Relaxed structures from a DFT study of one Sc atom on free-standing graphene with a divacancy whose 4 rim atoms are replaced by O

They can include metastable forms and reference structures, such as a clean host or a free molecule. Learned potentials proposed many of the starting structures, and made any amorphous part.

A slab (C66O4Sc), relaxed in r2SCAN+rVV10:
71
Lattice="14.7285 0 0 -7.3642 12.7552 0 0 0 14" pbc="T T F"
O -0.062 1.857 5.988
C 0.824 2.559 6.707
O 1.921 0.469 7.106
C 1.975 1.874 7.137
C 0.649 3.923 7.164
C -0.614 4.565 7.4
C 1.848 4.628 7.43
C 3.127 2.536 7.521
C 3.087 3.94 7.547
C -0.633 5.991 7.51
C -4.286 12.459 7.454
C 4.28 0.385 7.611
Sc -0.247 0.793 7.572
C 1.825 6.037 7.585
C -1.864 6.72 7.609
C 0.586 6.727 7.557
C -1.878 8.149 7.637
C -3.117 8.879 7.647
C -5.591 10.294 7.647
C -3.139 10.307 7.63
C -4.4 11.051 7.563
C 4.325 1.806 7.662
C -1.819 3.808 7.675
C 4.303 4.636 7.715
C 11.674 4.568 7.737
C -3.08 6.001 7.671
C 3.044 6.739 7.717
C 10.415 6.732 7.717
C 0.573 8.142 7.657
C -4.332 8.165 7.677
C -0.658 8.858 7.662
C 9.157 8.894 7.705
C -0.663 10.275 7.722
C -1.897 10.997 7.686
O 7.88 11.011 7.741
C -1.869 12.412 7.726
C 6.722 0.363 7.83
C 5.53 2.499 7.785
C 5.527 3.92 7.797
C 4.286 6.043 7.757
C 6.738 6.036 7.836
C 9.197 6.023 7.799
C 5.509 6.743 7.817
C 7.964 6.749 7.814
C 3.028 8.147 7.782
C 5.494 8.161 7.832
C 7.945 8.156 7.781
C 1.797 8.847 7.758
C 4.259 8.853 7.845
C 6.714 8.867 7.813
C 1.796 10.266 7.837
C 6.692 10.28 7.82
C 0.561 10.98 7.815
C 9.164 0.352 7.949
C 6.75 1.78 7.854
C 9.195 1.765 7.945
C 12.938 2.401 7.919
C 7.97 2.487 7.904
C 10.429 2.461 7.941
C 7.979 3.902 7.887
C 10.44 3.879 7.861
C 6.749 4.621 7.852
C 9.206 4.605 7.86
C 4.246 10.259 7.899
C 5.474 10.946 7.901
C 3.013 10.959 7.916
C 0.576 12.397 7.876
C 11.563 0.337 8.012
C 11.679 1.744 7.99
C 3.024 12.381 7.975
O 5.445 12.358 7.952

A slab (C66O4Sc), relaxed in r2SCAN+rVV10:
71
Lattice="14.7285 0 0 -7.3642 12.7552 0 0 0 14" pbc="T T F"
O -0.992 1.892 5.989
C 12.826 2.483 6.785
Sc -0.023 0.627 7.046
C 11.658 1.738 7.108
C 11.604 0.332 7.206
C -1.827 3.859 7.167
C 10.436 2.462 7.308
C 10.442 3.883 7.329
C 11.673 4.583 7.313
O 7.918 11.002 7.327
C 3.061 12.38 7.345
O 5.487 12.367 7.295
C 9.199 0.346 7.407
C 9.216 1.76 7.417
C -0.591 4.553 7.385
C 9.217 4.604 7.415
C -3.063 6.01 7.394
C -0.608 5.981 7.435
C 9.213 6.024 7.427
C -1.839 6.717 7.408
C 10.433 6.735 7.424
C 7.968 8.153 7.424
C 6.738 8.864 7.43
C 9.185 8.89 7.435
C 4.277 10.259 7.414
C 6.717 10.276 7.379
C 3.046 10.959 7.42
C 5.502 10.951 7.361
C 7.996 2.482 7.51
C 7.997 3.898 7.496
C 6.759 6.031 7.513
C 0.611 6.71 7.523
C 5.531 6.737 7.532
C 7.983 6.745 7.451
C -1.85 8.143 7.455
C 0.602 8.131 7.51
C 3.057 8.138 7.518
C -4.305 8.163 7.45
C 5.519 8.156 7.479
C -0.628 8.848 7.489
C 1.827 8.84 7.507
C 4.287 8.85 7.474
C -3.087 8.873 7.472
C -5.554 10.286 7.467
C -3.105 10.297 7.532
C -0.63 10.266 7.512
C 1.829 10.261 7.474
C 0.596 10.973 7.491
C 0.613 12.391 7.488
C 6.759 0.355 7.566
C 6.782 1.772 7.592
C 6.77 4.616 7.557
C 1.844 6.012 7.589
C 4.309 6.033 7.597
C 3.067 6.726 7.574
C -4.362 11.04 7.579
C -1.863 10.988 7.551
C -1.833 12.402 7.606
C 4.315 0.37 7.72
C 5.564 2.49 7.682
C 0.635 3.847 7.658
C 5.552 3.913 7.652
C 1.848 4.593 7.687
C 4.324 4.626 7.676
C -4.26 12.442 7.739
C 4.361 1.793 7.775
C 3.157 2.517 7.837
C 3.101 3.921 7.755
C 0.699 2.432 7.898
O 1.929 0.422 8.011
C 1.941 1.87 7.952

A slab (C66O4Sc), relaxed in r2SCAN+rVV10:
71
Lattice="14.7285 0 0 -7.3642 12.7552 0 0 0 14" pbc="T T F"
O 1.854 0.424 6.41
O -0.572 1.825 6.41
C 1.855 1.829 6.543
C 0.644 2.528 6.544
C 4.284 0.379 6.649
C 4.308 1.797 6.634
C 3.084 2.511 6.627
C 12.899 2.516 6.631
C 0.621 3.933 6.628
C -0.61 4.636 6.636
C -4.282 12.436 6.63
C 6.748 0.363 6.708
C 9.212 0.351 6.738
C 11.734 1.732 6.701
C 6.764 1.778 6.7
C 9.233 1.766 6.726
C 5.532 2.488 6.675
C 7.997 2.48 6.717
C 10.471 2.462 6.713
C -1.826 3.907 6.651
C 3.072 3.919 6.673
C 5.531 3.907 6.7
C 7.993 3.893 6.725
C 10.454 3.883 6.711
C 1.846 4.626 6.673
C 4.304 4.618 6.703
C 6.759 4.605 6.727
C 9.218 4.597 6.729
C 11.667 4.612 6.7
C -3.071 6.032 6.712
C -0.623 6.042 6.676
C 1.835 6.043 6.704
C 4.294 6.028 6.73
C 9.209 6.015 6.747
C 3.061 6.74 6.729
C 10.424 6.739 6.734
C -1.854 6.754 6.702
C 0.606 6.75 6.701
C -4.315 8.16 6.741
C -1.863 8.173 6.718
C 0.596 8.163 6.727
C -3.099 8.887 6.727
C -0.637 8.875 6.724
C -3.116 10.306 6.713
C -0.64 10.288 6.727
C -4.379 11.035 6.701
C -1.876 11.002 6.709
C 0.593 10.99 6.744
C -1.851 12.417 6.697
C 0.612 12.404 6.731
C 11.647 0.33 6.775
C 6.749 6.018 6.754
C 5.521 6.724 6.753
C 7.977 6.728 6.774
C 3.051 8.15 6.752
C 5.51 8.142 6.773
C 7.964 8.134 6.806
C 4.284 8.849 6.772
C 6.733 8.837 6.807
C 1.825 8.861 6.753
C 9.178 8.867 6.783
C 6.704 10.241 6.842
C -5.55 10.259 6.776
C 1.826 10.279 6.772
C 4.275 10.256 6.805
C 5.505 10.933 6.841
C 3.05 10.971 6.803
C 3.078 12.389 6.781
O 7.917 10.949 6.974
O 5.511 12.338 6.973
Sc 0.104 0.194 7.59

A slab (C66O4Sc, net moment 1 μB), relaxed in r2SCAN+rVV10:
71
Lattice="14.7285 0 0 -7.3642 12.7552 0 0 0 14" pbc="T T F"
O -0.159 0.348 5.644
Sc -0.156 0.569 7.326
C 12.904 2.475 8.12
C 11.701 1.752 8.21
C 10.446 2.477 8.233
C -1.826 3.867 8.167
C 10.444 3.9 8.214
C -0.6 4.612 8.213
C 9.211 4.625 8.234
C 11.666 4.608 8.194
C -3.075 6.036 8.204
C -0.619 6.026 8.23
C 9.203 6.044 8.225
C -1.853 6.752 8.214
C 7.97 6.763 8.24
C 10.424 6.76 8.212
C -4.316 8.188 8.215
C -1.863 8.174 8.229
C 7.951 8.173 8.228
C -3.101 8.901 8.223
C 9.172 8.909 8.213
C -5.583 10.305 8.212
C -3.123 10.325 8.239
C 6.712 10.293 8.248
O 7.913 10.994 8.189
C -4.381 11.061 8.239
C 11.618 0.338 8.264
C 4.287 0.394 8.301
C 6.742 0.377 8.291
C 9.194 0.372 8.282
O 1.896 0.452 8.332
C 4.321 1.821 8.333
C 6.761 1.797 8.297
C 9.213 1.784 8.266
C 0.67 2.492 8.298
C 5.538 2.515 8.319
C 7.983 2.502 8.278
C 0.633 3.902 8.28
C 3.084 3.945 8.343
C 5.533 3.934 8.318
C 7.984 3.92 8.266
C 1.846 4.634 8.319
C 4.309 4.645 8.33
C 6.758 4.635 8.287
C 1.835 6.049 8.303
C 4.296 6.056 8.316
C 6.747 6.051 8.274
C 0.604 6.749 8.271
C 3.061 6.755 8.313
C 5.521 6.757 8.294
C 0.593 8.165 8.276
C 3.049 8.167 8.306
C 5.506 8.172 8.286
C -0.637 8.879 8.256
C 1.82 8.869 8.298
C 4.279 8.87 8.301
C 6.727 8.88 8.254
C -0.641 10.296 8.269
C 1.821 10.287 8.3
C 4.273 10.28 8.302
C -1.879 11.014 8.262
C 0.587 11 8.288
C 3.045 10.98 8.307
C 5.499 10.975 8.284
C -1.853 12.426 8.284
C 0.602 12.419 8.288
C 3.059 12.405 8.29
O 5.471 12.374 8.293
C -4.295 12.478 8.281
C 1.885 1.87 8.356
C 3.115 2.538 8.353

A slab (C66O4Sc), relaxed in r2SCAN+rVV10:
71
Lattice="14.7285 0 0 -7.3642 12.7552 0 0 0 14" pbc="T T F"
O -0.113 1.725 5.59
C 0.738 2.441 6.292
C 0.621 3.859 6.639
O 1.909 0.406 6.697
C 1.923 1.799 6.691
C 11.608 0.405 6.848
C -0.616 4.575 6.81
C 1.831 4.593 6.821
C 3.097 2.502 6.914
C 3.069 3.913 6.897
C -3.08 6.03 6.924
C -0.616 6.001 6.869
C 1.832 6.019 6.911
C 9.194 6.033 6.946
C -1.848 6.73 6.925
C 0.608 6.73 6.903
C 7.965 6.731 6.943
C 10.42 6.744 6.928
C -4.304 8.162 6.941
C -4.304 12.447 6.904
C 4.284 0.366 6.982
Sc 13.735 0.574 7.009
C 4.308 1.79 6.995
C 9.172 1.784 7.031
C 11.599 1.808 7.03
C 5.516 2.491 7.027
C 7.95 2.491 7.031
C 10.372 2.515 7.028
C -1.86 3.88 6.994
C 5.512 3.91 6.999
C 7.958 3.909 7.004
C 10.405 3.92 7.013
C 4.289 4.617 6.961
C 6.732 4.616 6.989
C 9.182 4.624 6.99
C 11.642 4.615 6.966
C 4.286 6.028 6.974
C 6.734 6.026 6.964
C 3.059 6.737 6.977
C 5.51 6.731 6.987
C 0.613 8.149 6.991
C 5.51 8.14 7.05
C 7.969 8.129 6.96
C -1.848 8.154 6.961
C 6.746 8.822 7.032
C -3.085 8.877 6.966
C -0.62 8.861 6.994
C 9.189 8.861 6.979
C -3.107 10.297 6.985
C -0.622 10.278 7.028
C -4.37 11.026 6.98
C -1.866 10.989 7.014
C -1.857 12.401 7.037
C 3.073 12.427 7.037
C 6.733 0.359 7.07
C 9.188 0.366 7.068
C 6.735 1.776 7.051
C 3.067 8.159 7.052
C 1.84 8.863 7.076
C 4.302 8.871 7.139
C -5.567 10.258 7.053
C 1.859 10.287 7.127
C 0.611 10.99 7.076
C 0.601 12.407 7.089
C 12.822 2.501 7.198
C 3.094 10.999 7.194
C 6.768 10.188 7.262
C 4.334 10.284 7.343
O 7.966 10.898 7.254
C 5.625 10.886 7.686
O 5.831 11.964 8.41
